Relaxed point defects in B8SbAs7 (F-43m)

Each is one defect in a periodic cell, named by the atoms that it adds and removes. Nearby atoms may have rearranged, and its site needn't be the most stable one. Unless it was free, the lattice is the bulk crystal's, which may come from another functional.

One interstitial H atom (As28B32HSb4, charge +1), loosely relaxed in r2SCAN:
65
Lattice="0 9.6935 0 -9.6935 0 0 0 0 9.6935" pbc="T T T"
B -3.682 1.209 1.141
B -6.099 3.587 1.245
B -1.191 3.653 1.2
B -8.476 6.068 1.191
B -3.576 6.102 1.234
B -1.264 8.383 1.195
B -6.062 8.49 1.18
B -8.418 1.278 1.255
As -2.635 9.468 2.205
As -7.257 0.026 2.403
As -4.85 2.425 2.405
As -9.589 2.515 2.414
As -7.24 4.862 2.397
As -2.409 4.869 2.403
As -4.846 7.256 2.378
As -0.01 7.274 2.407
H -1.541 0.863 2.775
B -6.098 1.271 3.567
B -8.371 3.643 3.595
B -3.621 3.645 3.609
B -6.048 6.066 3.628
B -1.249 6.113 3.568
B -3.604 8.407 3.597
B -8.475 8.499 3.609
B -1.015 1.407 3.781
Sb -4.844 0.018 4.835
As -7.241 2.441 4.825
Sb -9.677 4.869 4.844
As -4.831 4.855 4.822
As -7.263 7.284 4.837
As -2.403 7.269 4.818
As -9.644 0.014 4.857
As -2.41 2.471 4.869
B -6.034 3.65 6.042
B -3.627 6.058 6.037
B -1.201 8.5 6.038
B -8.454 1.224 6.057
B -3.564 1.267 6.089
B -1.245 3.609 6.113
B -8.417 6.129 6.098
B -6.106 8.44 6.091
As -2.409 0.022 7.248
As -4.815 2.435 7.248
As -4.855 7.271 7.237
As -7.262 0.001 7.256
As -9.687 2.437 7.259
As -2.41 4.844 7.255
As -7.254 4.872 7.25
As -9.668 7.289 7.251
B -6.057 1.223 8.448
B -1.25 1.27 8.411
B -3.567 3.587 8.418
B -6.098 6.117 8.413
B -1.194 6.053 8.449
B -8.428 8.45 8.424
B -3.637 8.483 8.443
B -8.47 3.65 8.467
As -2.431 7.238 9.64
As -4.875 9.687 9.63
Sb 0 0.022 9.686
As -7.259 2.434 9.682
As -2.401 2.424 9.665
Sb -4.84 4.842 9.667
As -9.678 4.86 9.669
As -7.268 7.278 9.656

One interstitial H atom (As28B32HSb4, charge -1), loosely relaxed in r2SCAN:
65
Lattice="0 9.6935 0 -9.6935 0 0 0 0 9.6935" pbc="T T T"
As -4.861 0.017 0.008
As -9.677 4.833 0.006
As -2.438 7.256 0.005
B -8.448 1.244 1.244
B -3.658 1.2 1.206
B -6.128 3.566 1.243
B -1.224 3.625 1.198
B -8.495 6.036 1.204
B -6.069 8.469 1.198
B -3.602 6.093 1.252
B -1.282 8.412 1.261
As -4.874 2.403 2.403
As -0.005 2.408 2.407
As -7.292 4.821 2.402
As -2.448 4.835 2.412
As -4.859 7.247 2.412
As -0.025 7.251 2.413
As -7.284 9.688 2.408
As -2.443 9.669 2.413
B -6.125 1.243 3.571
B -1.228 1.198 3.626
B -8.452 3.569 3.57
B -3.69 3.61 3.609
B -6.085 6.004 3.609
B -1.282 6.086 3.566
B -3.606 8.411 3.567
B -8.497 8.467 3.626
As -9.684 0.01 4.831
As -7.284 2.411 4.821
As -2.453 2.413 4.833
As -4.852 4.843 4.813
Sb -0.022 4.829 4.838
As -7.281 7.242 4.833
As -2.394 7.299 4.794
Sb -4.866 9.67 4.836
B -8.491 1.204 6.039
B -6.069 3.625 6.002
B -1.181 8.514 6.015
B -3.603 1.249 6.092
B -1.281 3.552 6.094
B -8.443 6.092 6.094
B -6.142 8.412 6.096
B -3.256 6.438 6.45
As -4.852 2.421 7.238
As -7.273 4.842 7.239
H -2.573 7.122 7.178
As -2.437 0.012 7.255
As -0.021 2.407 7.252
As -2.383 4.79 7.305
As -9.683 7.258 7.255
As -4.903 7.311 7.307
As -7.288 9.673 7.252
B -1.278 1.252 8.421
B -3.599 3.562 8.42
B -6.131 6.095 8.42
B -8.442 8.417 8.421
B -6.067 1.202 8.466
B -8.491 3.626 8.467
B -1.185 6.022 8.509
B -3.673 8.51 8.51
As -7.284 2.409 9.683
As -2.438 2.409 9.673
Sb -4.86 4.833 9.675
As -7.285 7.255 9.672
Sb -0.022 9.674 9.682

One interstitial H atom (As56B64HSb8, atomic moments summing to 0.6 μB), relaxed in r2SCAN:
129
Lattice="-9.6935 0 9.6935 0 9.6935 9.6935 -9.6935 9.6935 0" pbc="T T T"
Sb -0.011 0.007 0.018
H -11.407 10.427 3.135
B -3.623 3.634 3.641
B -6.058 6.055 3.636
B -8.492 8.5 3.639
B -10.702 11.121 3.839
Sb -4.83 0.007 4.836
As -4.847 4.84 4.843
Sb -4.847 9.696 4.847
As -7.277 7.269 4.855
As -9.648 9.72 4.895
As -12.083 12.174 4.916
B -10.902 8.501 6.049
B -6.057 3.633 6.052
B -8.436 6.109 6.106
B -3.638 6.052 6.052
B -6.112 8.432 6.102
B -8.452 10.91 6.089
B -13.257 10.963 6.105
B -10.944 13.322 6.147
As -7.278 4.85 7.264
As -9.688 7.269 7.265
As -4.868 7.259 7.257
As -12.112 9.707 7.272
As -7.267 9.678 7.274
As -14.527 12.109 7.266
As -9.698 12.127 7.282
As -12.116 14.532 7.28
B -6.118 6.104 8.422
B -8.438 8.431 8.427
B -10.953 10.962 8.432
B -13.279 13.273 8.427
B -8.489 3.633 8.485
B -10.906 6.055 8.483
B -13.328 8.488 8.484
B -3.648 8.474 8.464
B -15.752 10.901 8.484
B -6.076 10.904 8.465
B -8.478 13.338 8.494
B -10.902 15.729 8.463
As -4.895 9.683 9.646
As -9.698 4.84 9.694
Sb -4.857 4.835 9.683
Sb -14.538 4.85 9.696
As -12.116 7.269 9.707
As -7.284 7.26 9.674
As -14.541 9.691 9.694
Sb -9.694 9.695 9.694
As -16.969 12.109 9.709
As -12.118 12.114 9.682
As -7.267 12.115 9.708
As -2.425 12.105 9.69
As -9.694 14.539 9.695
As -12.126 16.909 9.654
B -3.701 10.889 10.84
B -10.9 3.635 10.918
B -8.489 6.052 10.903
B -15.75 8.488 10.906
B -6.076 8.475 10.893
B -13.332 10.903 10.903
B -10.904 13.331 10.902
B -13.288 15.786 10.947
B -8.486 15.752 10.906
B -10.968 18.052 10.885
B -13.275 6.111 10.96
B -10.954 8.433 10.955
B -18.13 10.962 10.978
B -8.43 10.957 10.957
B -15.806 13.274 10.955
B -6.101 13.277 10.956
As -2.724 9.371 11.819
As -12.114 4.858 12.121
As -14.529 7.268 12.12
As -9.707 7.268 12.116
As -16.964 9.707 12.123
As -12.118 9.677 12.118
As -7.273 9.699 12.115
As -14.554 12.114 12.117
As -9.682 12.114 12.117
As -4.853 12.105 12.116
As -16.955 14.532 12.119
As -12.121 14.546 12.114
As -7.27 14.521 12.116
As -14.581 16.908 12.108
As -9.716 16.964 12.116
As -19.32 12.174 12.153
B -10.955 6.112 13.279
B -13.28 8.432 13.28
B -8.485 8.484 13.331
B -10.904 10.902 13.331
B -15.803 10.962 13.281
B -6.11 10.953 13.273
B -18.087 13.321 13.289
B -13.333 13.331 13.33
B -8.433 13.276 13.278
B -15.771 15.729 13.332
B -10.962 15.802 13.272
B -13.349 18.05 13.266
As -12.118 7.268 14.528
As -9.694 9.69 14.54
As -16.952 12.127 14.538
As -7.272 12.111 14.526
As -14.54 14.539 14.541
Sb -9.698 14.538 14.536
As -12.119 16.964 14.519
As -12.118 12.115 14.553
Sb -19.377 14.557 14.55
As -16.957 16.965 14.553
B -10.903 8.483 15.749
B -8.486 10.901 15.749
B -13.328 15.752 15.749
B -13.278 10.957 15.805
B -15.74 13.338 15.757
B -10.955 13.278 15.801
B -18.115 15.819 15.813
B -15.792 18.135 15.797
As -12.119 9.699 16.96
As -14.528 12.114 16.968
As -9.71 12.111 16.963
As -12.119 14.52 16.965
As -16.959 14.556 16.97
As -19.376 16.964 16.97
As -14.549 16.967 16.963
As -16.965 19.37 16.964
B -10.962 10.953 18.124
B -13.278 13.276 18.133
B -15.801 15.811 18.127
B -18.131 18.134 18.135
As -16.966 16.967 19.379
